Relaxed point defects in LaMo2SbO9 (C2/c)

Each is one defect in a periodic cell, named by the atoms that it adds and removes. Nearby atoms may have rearranged, and its site needn't be the most stable one. Unless it was free, the lattice is the bulk crystal's, which may come from another functional.

Sr in place of one La atom (La3Mo8O36Sb4Sr, atomic moments summing to 0.8 μB), loosely relaxed in r2SCAN:
52
Lattice="-6.608 -7.3176 0.0087 -6.608 7.3176 0.0087 6.0609 0 -9.2061" pbc="T T T"
O -5.074 -2.199 -9.102
Mo -5.306 1.559 -8.94
Sb 0.951 0.061 -8.838
O -3.503 1.222 -8.672
O -2.093 4.29 -8.708
O 4.395 -0.265 -8.293
O -0.918 0.701 -8.266
O -6.361 1.241 -7.565
Mo -4.978 -2.678 -7.41
O 0.939 -1.304 -7.431
O -3.433 -3.43 -7.111
O 0.376 3.502 -7.052
O -4.483 3.31 -7.012
La -2.088 -5.517 -6.89
Sr -2.037 2.6 -6.856
O -0.58 -3.551 -6.426
Mo 0.997 -2.826 -6.403
O -5.119 -1.182 -6.375
O 2.174 1.236 -6.349
O -3.205 0.768 -5.501
O -8.604 -0.202 -5.364
O -0.562 1.313 -5.207
O -2.143 4.342 -4.958
Sb -5.076 0.182 -4.932
Mo 1.194 1.497 -4.89
O -5.177 4.941 -4.77
O -1.961 -4.927 -4.428
Sb -2.03 -0.22 -4.262
Mo -8.321 -1.469 -4.208
O -5.041 -4.27 -4.126
O -6.54 -1.355 -3.914
O -3.926 -0.888 -3.698
O 1.535 0.233 -3.746
O -2.116 1.136 -2.797
Mo -8.131 2.812 -2.798
O -6.587 3.595 -2.773
O -9.26 -1.163 -2.691
O -7.449 -3.55 -2.287
La -5.11 -2.618 -2.334
La -5.078 5.54 -2.299
O -2.73 -3.403 -2.169
O -3.671 3.477 -2.112
O -7.976 1.281 -1.802
Mo -2.144 2.688 -1.839
O -0.806 -1.258 -1.621
O -6.323 -0.858 -0.941
O -11.73 0.376 -0.939
O -3.717 -1.289 -0.658
O -5.129 -4.195 -0.451
Sb -8.17 -0.085 -0.419
Mo -1.914 -1.517 -0.267
O -8.594 -5.006 -0.133

Sr in place of one La atom (La3Mo8O36Sb4Sr, charge +2, atomic moments summing to 0.8 μB), loosely relaxed in r2SCAN:
52
Lattice="-6.608 -7.3176 0.0087 -6.608 7.3176 0.0087 6.0609 0 -9.2061" pbc="T T T"
O 1.166 4.9 -9.094
Sb 1.013 0.11 -8.763
Mo -5.301 1.626 -8.777
O -2.069 4.358 -8.842
O 4.322 -0.213 -8.352
O -0.862 0.683 -8.19
O -3.634 0.771 -7.95
O -6.657 1.31 -7.762
O 0.979 -1.416 -7.501
Mo -5.124 -2.773 -7.401
O -3.507 -3.365 -7.167
O -4.601 3.121 -7.134
Sr -1.975 2.726 -6.933
La -2.238 -5.462 -6.81
O 0.414 3.294 -6.824
O -3.414 0.683 -6.529
O -0.637 -3.534 -6.395
Mo 0.972 -2.907 -6.447
O -5.386 -1.253 -6.431
O 2.063 1.148 -6.259
O -8.519 -0.243 -5.493
O -0.803 1.268 -5.186
Sb -5.113 0.138 -5.068
O -1.97 4.345 -4.984
Mo 0.994 1.511 -4.891
O -5.133 4.822 -4.83
Mo -8.211 -1.434 -4.279
O -8.353 2.194 -4.257
O -5.144 -4.313 -4.09
O -3.64 -0.647 -4.018
O -6.39 -1.168 -3.92
Sb -1.63 -0.315 -3.88
O 1.17 0.223 -3.718
O -9.248 -1.114 -2.865
O -1.998 1.241 -2.732
Mo -8.106 2.798 -2.651
O -6.538 3.531 -2.562
O -2.685 -3.25 -2.373
La -5.059 -2.583 -2.351
La -4.991 5.518 -2.286
O -7.385 -3.373 -2.247
O -3.577 3.551 -2.054
O -0.849 -1.071 -1.8
Mo -2.036 2.806 -1.78
O -8.279 1.445 -1.391
O -6.228 -0.76 -0.967
O -3.681 -1.246 -0.754
O -11.328 0.374 -0.767
O -4.98 -4.226 -0.507
Mo -1.909 -1.429 -0.357
Sb -8.052 -0.208 -0.331
O -8.482 -4.878 -0.085

Sr in place of one La atom (La7Mo16O72Sb8Sr, charge -1), loosely relaxed in r2SCAN:
104
Lattice="-0.5471 7.3176 -9.1974 -0.5471 -7.3176 -9.1974 -13.216 0 0.0174" pbc="T T T"
Sb -6.127 0.177 -18.041
O -2.675 -0.353 -17.524
O -13.397 1.237 -16.737
O -6.218 -1.22 -16.616
Sr -2.606 1.796 -16.089
O -12.208 -1.216 -15.557
O -5.033 1.23 -15.431
O -2.532 -0.374 -14.682
O -10.393 0.814 -14.69
O -7.812 1.344 -14.41
O -2.642 -3.141 -14.27
Sb -12.301 0.176 -14.127
Mo -6.03 1.541 -14.036
O -5.917 -2.336 -13.949
O -2.375 2.278 -13.569
Mo -2.249 -1.594 -13.511
Sb -9.204 -0.183 -13.44
O -5.612 3.083 -13.284
O -13.686 -1.353 -13.131
O -11.104 -0.812 -12.867
O -5.774 0.271 -12.874
O -3.308 -1.273 -12.125
Mo -8.651 -4.596 -11.969
O -9.262 1.181 -11.982
Mo -2.036 2.718 -11.941
O -7.101 -3.828 -11.82
O -13.689 3.486 -11.84
O -1.404 -3.459 -11.574
La -12.259 -2.579 -11.473
La -5.636 -1.806 -11.494
O -8.008 3.84 -11.535
La -5.629 4.738 -11.494
O -9.881 -3.471 -11.429
O -3.269 3.86 -11.409
O -4.21 -3.839 -11.204
O -10.792 3.483 -11.15
Mo -2.647 -4.597 -11.059
Mo -9.241 2.717 -10.998
O -2.01 1.189 -10.932
O -7.986 -1.266 -10.834
O -13.41 -0.842 -10.073
O -5.536 0.287 -10.093
O -6.777 6.509 -10.106
O -10.806 -1.347 -9.836
O -4.197 5.965 -9.842
O -12.266 -4.244 -9.692
O -5.661 3.078 -9.69
Sb -2.088 -0.203 -9.523
Mo -2.417 5.73 -9.48
O -2.364 -5.001 -9.409
Mo -9.038 -1.548 -9.448
O -8.947 2.316 -9.327
O -5.402 -2.314 -9.063
O -11.963 4.973 -9.023
Mo -11.844 -5.783 -8.932
Mo -5.276 1.54 -8.926
Sb -12.23 0.166 -8.825
O -8.647 -3.083 -8.688
O -2.025 4.19 -8.705
O -10.063 -5.977 -8.553
O -3.513 1.327 -8.531
O -7.486 -6.505 -8.278
O -8.782 -0.288 -8.281
O -0.908 0.792 -8.261
O -6.342 1.261 -7.545
Mo -5.099 -2.713 -7.389
O -12.259 -1.2 -7.391
Mo -11.672 4.575 -7.354
O -3.547 -3.439 -7.252
O -10.117 3.813 -7.198
O -4.435 3.444 -6.95
La -8.659 -4.754 -6.884
O -11.006 -3.867 -6.95
La -8.672 1.789 -6.883
La -2.061 2.564 -6.895
O -6.314 -3.858 -6.836
O -12.903 3.447 -6.82
O -7.221 3.815 -6.57
O -0.537 -3.463 -6.436
Mo -12.204 -2.719 -6.368
O -5.099 -1.173 -6.395
Mo -5.665 4.575 -6.418
O -11.003 1.253 -6.222
O -8.562 -0.288 -5.486
O -3.215 0.8 -5.518
O -0.612 1.332 -5.252
O -8.683 -3.087 -5.082
Sb -5.111 0.174 -4.941
Mo -12.065 1.544 -4.84
O -11.822 -2.286 -4.718
O -8.404 2.319 -4.44
Mo -8.302 -1.549 -4.321
Sb -2.032 -0.205 -4.264
O -11.675 3.084 -4.084
O -6.534 -1.346 -3.934
O -3.928 -0.848 -3.704
O -11.808 0.295 -3.668
O -9.346 -1.268 -2.929
O -2.099 1.169 -2.837
La -11.702 -1.808 -2.28
O -8.082 1.187 -1.785
O -0.812 -1.285 -1.673
O -11.557 0.261 -0.891
Sb -8.129 -0.184 -0.332

Cr in place of one La atom (CrLa3Mo8O36Sb4, charge +1, atomic moments summing to 1.8 μB), loosely relaxed in r2SCAN:
52
Lattice="-6.608 -7.3176 0.0087 -6.608 7.3176 0.0087 6.0609 0 -9.2061" pbc="T T T"
O 1.129 4.937 -9.024
Sb 1.235 0.117 -8.907
Mo -4.978 1.678 -8.637
O -2.057 4.358 -8.497
O 4.279 -0.132 -8.312
O -0.526 0.801 -8.246
O -3.137 1.56 -7.937
O -6.316 1.33 -7.555
O 1.178 -1.339 -7.487
Mo -5.054 -2.668 -7.345
O -3.491 -3.427 -7.231
La -2.132 -5.479 -6.894
O -4.462 3.241 -6.803
O 0.42 3.565 -6.612
O -0.603 -3.397 -6.501
O -4.957 -1.037 -6.462
Mo 0.996 -2.751 -6.377
O 2.03 1.326 -6.31
Cr -2.733 2.386 -6.333
O -8.593 -0.54 -5.707
O -1.133 1.564 -5.566
O -2.314 3.935 -5.391
O -3.526 1.231 -5.232
Mo 0.761 1.719 -5.144
Sb -5.448 0.07 -4.892
O -5.291 5.04 -4.738
Mo -8.397 -1.812 -4.582
O -8.2 2.034 -4.449
Sb -2.172 -0.018 -4.267
O -5.279 -4.3 -4.115
O -6.628 -1.578 -4.147
O 0.724 0.376 -4.037
O -4.066 -0.767 -3.751
O -9.421 -1.405 -3.243
Mo -8.033 2.645 -2.811
O -2.143 1.174 -2.701
O -6.536 3.525 -2.674
O -2.751 -3.58 -2.505
O -7.485 -3.486 -2.429
La -5.061 -2.649 -2.304
La -5.107 5.537 -2.226
O -3.633 3.547 -1.913
Mo -2.091 2.759 -1.772
O -8.029 1.261 -1.62
O -0.664 -1.265 -1.527
O -6.128 -0.858 -0.941
O -3.539 -1.47 -0.774
O -11.005 0.39 -0.591
O -4.839 -4.212 -0.355
Mo -1.817 -1.52 -0.182
Sb -7.877 -0.11 -0.16
O -8.306 -4.854 -0.1

Cr in place of one La atom (CrLa3Mo8O36Sb4, charge -1, atomic moments summing to 3.5 μB), loosely relaxed in r2SCAN:
52
Lattice="-6.608 -7.3176 0.0087 -6.608 7.3176 0.0087 6.0609 0 -9.2061" pbc="T T T"
O 1.211 4.89 -9.081
Mo -5.166 1.59 -8.908
Sb 1.035 0.188 -8.831
O -0.764 0.921 -8.281
O -3.417 1.524 -8.336
O -2.252 4.146 -8.302
O 4.301 -0.312 -8.241
O -6.367 1.284 -7.644
Mo -4.956 -2.664 -7.388
O 0.887 -1.188 -7.392
O -3.43 -3.509 -7.288
La -2.095 -5.54 -6.902
O -4.678 3.415 -6.925
Cr -2.635 2.774 -6.842
O 0.483 3.673 -6.626
O -0.791 -3.418 -6.511
O -4.778 -1.02 -6.547
Mo 0.79 -2.704 -6.371
O 2.188 1.274 -6.227
O -8.564 -0.403 -5.624
O -3.291 1.195 -5.497
O -2.151 4.082 -5.375
O -0.633 1.478 -5.253
Sb -5.141 0.259 -5.069
Mo 1.118 1.569 -4.842
O -5.473 4.969 -4.682
Mo -8.309 -1.725 -4.537
Sb -2.041 0.041 -4.466
O -1.734 -5.133 -4.447
O -6.536 -1.484 -4.143
O -5.009 -4.275 -3.992
O -3.949 -0.673 -3.802
O 1.296 0.259 -3.704
O -9.374 -1.446 -3.161
O -1.964 1.134 -2.8
Mo -8.087 2.665 -2.778
O -6.51 3.377 -2.612
O -7.422 -3.489 -2.383
La -5.07 -2.502 -2.367
O -2.684 -3.471 -2.326
La -5.062 5.468 -2.273
O -3.59 3.416 -1.994
Mo -2.02 2.684 -1.835
O -8.188 1.191 -1.71
O -0.716 -1.519 -1.352
O -6.241 -0.793 -0.894
O -11.287 0.265 -0.832
O -5.025 -4.261 -0.587
O -3.626 -1.47 -0.645
O -8.315 -5.026 -0.161
Sb -8.088 -0.076 -0.173
Mo -1.917 -1.695 -0.072

Cr in place of one La atom (CrLa3Mo8O36Sb4, charge -3, atomic moments summing to 3.4 μB), relaxed in r2SCAN:
52
Lattice="-6.608 -7.3176 0.0087 -6.608 7.3176 0.0087 6.0609 0 -9.2061" pbc="T T T"
O 1.148 4.941 -9.057
Sb 1.038 0.185 -8.878
Mo -5.216 1.488 -8.935
O -2.076 4.095 -8.804
O -3.476 1.34 -8.54
O 4.402 -0.372 -8.338
O -0.782 0.905 -8.317
O -6.264 1.201 -7.533
Mo -5.213 -2.746 -7.358
O 0.873 -1.209 -7.442
O -3.76 -3.714 -7.196
La -2.079 -5.629 -6.988
O -4.166 3.636 -6.944
Cr -2.112 3.562 -6.91
O -0.055 3.718 -6.814
O -0.478 -3.641 -6.661
Mo 1.015 -2.747 -6.457
O -4.949 -1.186 -6.439
O 2.151 1.159 -6.24
O -8.557 -0.371 -5.485
O -3.276 0.908 -5.429
O -0.599 1.385 -5.121
Sb -5.09 0.18 -4.959
O -2.152 4.161 -5.012
Mo 1.154 1.497 -4.812
O -5.384 4.976 -4.754
O -1.833 -5.019 -4.478
Mo -8.3 -1.611 -4.269
Sb -2.048 -0.074 -4.254
O -5.01 -4.258 -4.103
O -6.51 -1.408 -3.999
O -3.963 -0.87 -3.705
O 1.43 0.25 -3.629
O -9.363 -1.225 -2.91
Mo -8.126 2.701 -2.799
O -2.23 1.088 -2.659
O -6.542 3.401 -2.659
O -2.704 -3.435 -2.276
O -7.448 -3.342 -2.326
La -5.149 -2.575 -2.301
La -5.053 5.434 -2.302
O -3.641 3.523 -2.04
O -8.173 1.191 -1.782
Mo -2.057 2.739 -1.781
O -0.764 -1.33 -1.676
O -6.227 -0.749 -0.959
O -11.519 0.204 -0.879
O -3.691 -1.415 -0.655
O -5.039 -4.283 -0.508
Mo -1.894 -1.644 -0.346
Sb -8.108 -0.082 -0.216
O -8.172 -4.999 -0.096

Cr in place of one La atom (CrLa3Mo8O36Sb4, charge -2, atomic moments summing to 4.3 μB), loosely relaxed in r2SCAN:
52
Lattice="-6.608 -7.3176 0.0087 -6.608 7.3176 0.0087 6.0609 0 -9.2061" pbc="T T T"
O 1.151 4.869 -9.064
Mo -5.193 1.592 -8.908
Sb 1.013 0.169 -8.845
O -3.413 1.496 -8.408
O -2.187 4.162 -8.392
O 4.32 -0.296 -8.263
O -0.794 0.882 -8.245
O -6.357 1.258 -7.593
Mo -4.982 -2.703 -7.384
O 0.911 -1.183 -7.378
O -3.457 -3.555 -7.315
O -4.623 3.409 -6.971
La -2.061 -5.578 -6.907
Cr -2.619 2.816 -6.871
O 0.459 3.635 -6.61
O -0.757 -3.439 -6.54
O -4.78 -1.076 -6.527
Mo 0.828 -2.723 -6.385
O 2.193 1.276 -6.227
O -8.548 -0.385 -5.586
O -3.299 1.126 -5.507
O -2.18 4.114 -5.315
O -0.633 1.479 -5.221
Sb -5.162 0.213 -5.054
Mo 1.124 1.574 -4.845
O -5.434 4.919 -4.682
Mo -8.305 -1.713 -4.479
Sb -2.052 0.02 -4.45
O -1.735 -5.084 -4.434
O -6.497 -1.466 -4.143
O -4.983 -4.279 -3.987
O -3.943 -0.711 -3.785
O 1.314 0.255 -3.715
O -9.362 -1.395 -3.095
O -2.025 1.147 -2.795
Mo -8.08 2.688 -2.759
O -6.499 3.386 -2.579
O -7.446 -3.471 -2.474
O -2.664 -3.438 -2.288
La -5.073 -2.505 -2.342
La -5.064 5.513 -2.261
O -3.588 3.444 -1.945
Mo -2.017 2.707 -1.848
O -8.179 1.201 -1.714
O -0.737 -1.444 -1.442
O -6.271 -0.8 -0.895
O -11.349 0.237 -0.833
O -5.051 -4.26 -0.62
O -3.66 -1.439 -0.632
O -8.235 -4.983 -0.187
Sb -8.148 -0.055 -0.152
Mo -1.907 -1.673 -0.13

Cr in place of one La atom (CrLa3Mo8O36Sb4, atomic moments summing to 2.7 μB), loosely relaxed in r2SCAN:
52
Lattice="-6.608 -7.3176 0.0087 -6.608 7.3176 0.0087 6.0609 0 -9.2061" pbc="T T T"
Mo 4.205 -1.83 -9.076
O 1.354 4.899 -9.033
Sb 1.181 0.13 -8.87
Mo -5.069 1.552 -8.848
O -0.564 0.982 -8.408
O 4.303 -0.363 -8.151
O -3.345 1.508 -8.166
O -2.146 4.06 -8.016
O -6.327 1.307 -7.629
O 0.892 -1.212 -7.385
Mo -4.886 -2.628 -7.326
O -3.34 -3.415 -7.157
La -2.11 -5.552 -6.896
O -4.463 3.479 -6.862
Cr -2.69 2.721 -6.594
O 0.536 3.662 -6.615
O -0.625 -3.491 -6.453
O -4.829 -0.986 -6.486
O 2.036 1.373 -6.381
Mo 0.904 -2.69 -6.33
O -1.054 1.717 -5.699
O -8.681 -0.442 -5.564
O -3.521 1.336 -5.38
Mo 0.777 1.785 -5.187
O -2.287 4.051 -5.193
Sb -5.296 0.245 -4.977
O -5.38 5.058 -4.674
Sb -2.146 0.15 -4.532
O -8.266 2.06 -4.488
Mo -8.399 -1.713 -4.438
O -5.26 -4.25 -4.117
O -6.621 -1.494 -4.088
O 0.708 0.422 -4.116
O -4.003 -0.646 -3.785
O -9.425 -1.363 -3.051
O -1.953 1.203 -2.855
Mo -8.059 2.636 -2.852
O -6.509 3.417 -2.709
O -2.723 -3.538 -2.52
La -5.043 -2.576 -2.364
O -7.444 -3.452 -2.275
La -5.076 5.439 -2.19
O -3.622 3.433 -1.987
Mo -2.052 2.698 -1.81
O -8.127 1.223 -1.699
O -7.263 5.616 -1.14
O -6.12 -0.846 -0.931
O -11.185 0.236 -0.793
O -4.895 -4.309 -0.548
O -3.524 -1.702 -0.532
Sb -7.924 -0.071 -0.194
O -8.396 -5.064 -0.137

Cr in place of one La atom (CrLa3Mo8O36Sb4, charge +2, atomic moments summing to 2.6 μB), loosely relaxed in r2SCAN:
52
Lattice="-6.608 -7.3176 0.0087 -6.608 7.3176 0.0087 6.0609 0 -9.2061" pbc="T T T"
O 1.081 4.981 -9.026
Sb 1.185 -0.087 -8.902
Mo -4.951 1.711 -8.616
O -2.012 4.417 -8.646
O 4.27 -0.115 -8.326
O -0.425 0.868 -8.251
O -3.06 1.578 -7.929
O -6.32 1.335 -7.592
Mo -5.076 -2.665 -7.358
O 1.194 -1.395 -7.445
O -3.512 -3.428 -7.273
La -2.141 -5.455 -6.877
O -4.471 3.166 -6.789
O 0.4 3.561 -6.634
O -4.964 -1.047 -6.457
O -0.594 -3.426 -6.419
O 2.014 1.291 -6.446
Mo 1.014 -2.819 -6.323
Cr -2.712 2.347 -6.281
O -8.587 -0.536 -5.7
O -1.125 1.542 -5.545
O -2.327 3.924 -5.421
O -3.523 1.188 -5.209
Mo 0.787 1.685 -5.215
Sb -5.46 0.051 -4.889
O -5.234 4.966 -4.702
Mo -8.401 -1.827 -4.594
O -8.268 2.105 -4.389
O -5.208 -4.35 -4.187
O -6.632 -1.604 -4.155
Sb -2.2 -0.061 -4.207
O 0.797 0.339 -4.122
O -4.09 -0.81 -3.742
O -9.41 -1.424 -3.246
Mo -8.054 2.723 -2.767
O -6.548 3.58 -2.66
O -2.245 1.138 -2.645
O -7.48 -3.561 -2.501
O -2.741 -3.463 -2.424
La -5.107 -2.714 -2.37
La -5.072 5.557 -2.201
O -3.618 3.574 -1.857
Mo -2.095 2.744 -1.762
O -0.685 -1.151 -1.592
O -8.031 1.328 -1.572
O -6.219 -0.888 -0.908
O -3.626 -1.36 -0.771
O -10.903 0.418 -0.565
O -4.811 -4.19 -0.349
Mo -1.814 -1.446 -0.252
O -8.273 -4.858 -0.098
Sb -7.926 0.013 -0.103

Cr in place of one La atom (CrLa3Mo8O36Sb4, charge +3), loosely relaxed in r2SCAN:
52
Lattice="-6.608 -7.3176 0.0087 -6.608 7.3176 0.0087 6.0609 0 -9.2061" pbc="T T T"
Mo 4.2 -1.477 -9.12
Mo -5.184 1.979 -8.891
O -5.423 -1.941 -8.696
Sb 0.854 -0.253 -8.494
O -0.805 1.017 -8.481
O -3.604 1.614 -8.216
O -2.047 4.368 -8.24
O 4.394 -0.114 -8.051
O -0.373 -1.808 -7.87
O 0.473 -4.37 -7.577
O -2.934 -2.861 -7.613
Mo -1.09 -3.362 -7.314
Mo -4.708 -2.553 -7.26
O -2.022 -5.173 -7.051
La -1.722 2.485 -6.799
O 0.912 3.427 -6.799
O -6.635 0.496 -6.675
Cr -8.155 0.792 -6.265
O -4.666 -1.282 -5.994
O 2.55 1.061 -5.763
O -1.038 -3.265 -5.599
O -8.735 -0.756 -5.612
O -3.034 1.003 -5.328
O -0.355 1.214 -5.28
Sb -4.962 0.369 -4.861
O -1.929 3.979 -4.873
O -7.844 1.572 -4.713
Mo 1.345 1.472 -4.617
Mo -8.207 -1.766 -4.184
O -5.017 -4.216 -3.99
O -6.507 -1.104 -4.01
Sb -1.899 0.063 -3.962
Mo -7.63 3.028 -3.474
O -3.857 -0.446 -3.421
O 1.379 0.297 -3.297
O -6.196 3.996 -3.315
O -2.384 -3.313 -3.159
O -9.368 -1.251 -2.983
O -1.828 1.539 -2.56
O -7.384 -3.006 -2.525
La -4.868 -2.385 -2.469
O -7.48 1.937 -2.023
La -5.049 5.753 -1.91
Mo -1.753 3.112 -1.652
O -3.327 3.783 -1.443
O -0.798 -1.353 -1.313
O -6.045 -0.554 -1.088
O -4.376 -4.235 -0.996
Sb -7.837 0.334 -0.861
O -3.611 -1.484 -0.424
O -11.858 0.536 -0.395
O -7.492 -4.265 -0.116
